Crystal record: FeCuPt3Pd4 (Fmm2)

This crystal was derived from FePt4Pd4 (I4/mmm; itself a constructed crystal) by replacing 25% of the Pt by Cu in an ordered pattern.

How was it computed?
The geometry is from r2SCAN (VASP, 500 eV cutoff) under symmetry constraints. Values from PBEsol (VASP) and the machine-learned potential SevenNet-0 follow a separate relaxation.

Computing times, on virtual CPUs of a shared Intel Xeon server
Method | k-points | One run
r2SCAN (VASP) | 10×10×10 | not given
r2SCAN (GPAW) | 10×10×10 | 42 min on 8 CPUs
PBEsol (VASP) | 10×10×10 | not given
SevenNet-0 | n/a | under 1 s on 1 CPU
PBEsol+DMFT (w2dynamics) | 10×10×10 | not given
One run is the wall time to compute the 9-atom cell from scratch, at fixed geometry with those k-points, plus any analysis of its bands, orbitals and charges, which differs between methods. DMFT's k-points and times are for primitive cells, which can have fewer atoms, and one run covers its bands and all the iterations of its loop.

r2SCAN tends to overstate a metal's moments. The spins were started parallel, and another order may lie lower.

What does the calculation predict?
Property | r2SCAN | PBEsol | SevenNet-0
Formation energy (eV/atom) | −0.161 | −0.111 | −0.075
Spin moment per atom (μB) | 0.58 | 0.51 | n/a
Volume per atom (Å³) | 14.50 | 14.11 | 14.78
Bulk modulus (GPa) | n/a | n/a | 166

It has no band gap in r2SCAN, and the states at the Fermi level are mainly Pd d and Pt d. The force field EAM disagrees on the bulk modulus, giving 234 GPa. Dynamical mean-field theory (PBEsol+DMFT in w2dynamics; U = 6.6 eV and J = 0.82 eV on Fe d; U = 5.1 eV and J = 0.7 eV on Pd d) describes the paramagnet at 600 K. Such results depend on U and J. The paramagnet is a bad metal, in which d electrons of Fe scatter too strongly to form quasiparticles, so it has no mass enhancement. It has unscreened d moments of up to 3.0 μB.

What is known of its stability?
At 0 K, SevenNet-0 finds no imaginary vibration in a supercell of 72 atoms. Its r2SCAN energy of mixing from FePt4Pd4 and FeCu4Pd4 in the I4/mmm structure is −20 meV/atom.

Where are the atoms?
{"space_group": "Fmm2 (No. 42)", "abc_angstrom": [3.881, 11.475, 11.722], "angles": [90, 90, 90], "sites": [["Fe", "4a", 0, 0, 0.9964], ["Pd", "8c", 0, 0.335, 0.334], ["Pd", "8c", 0, 0.1602, 0.1637], ["Cu", "4a", 0, 0, 0.6682], ["Pt", "4a", 0, 0, 0.3336], ["Pt", "8c", 0, 0.3407, 0.0032]]}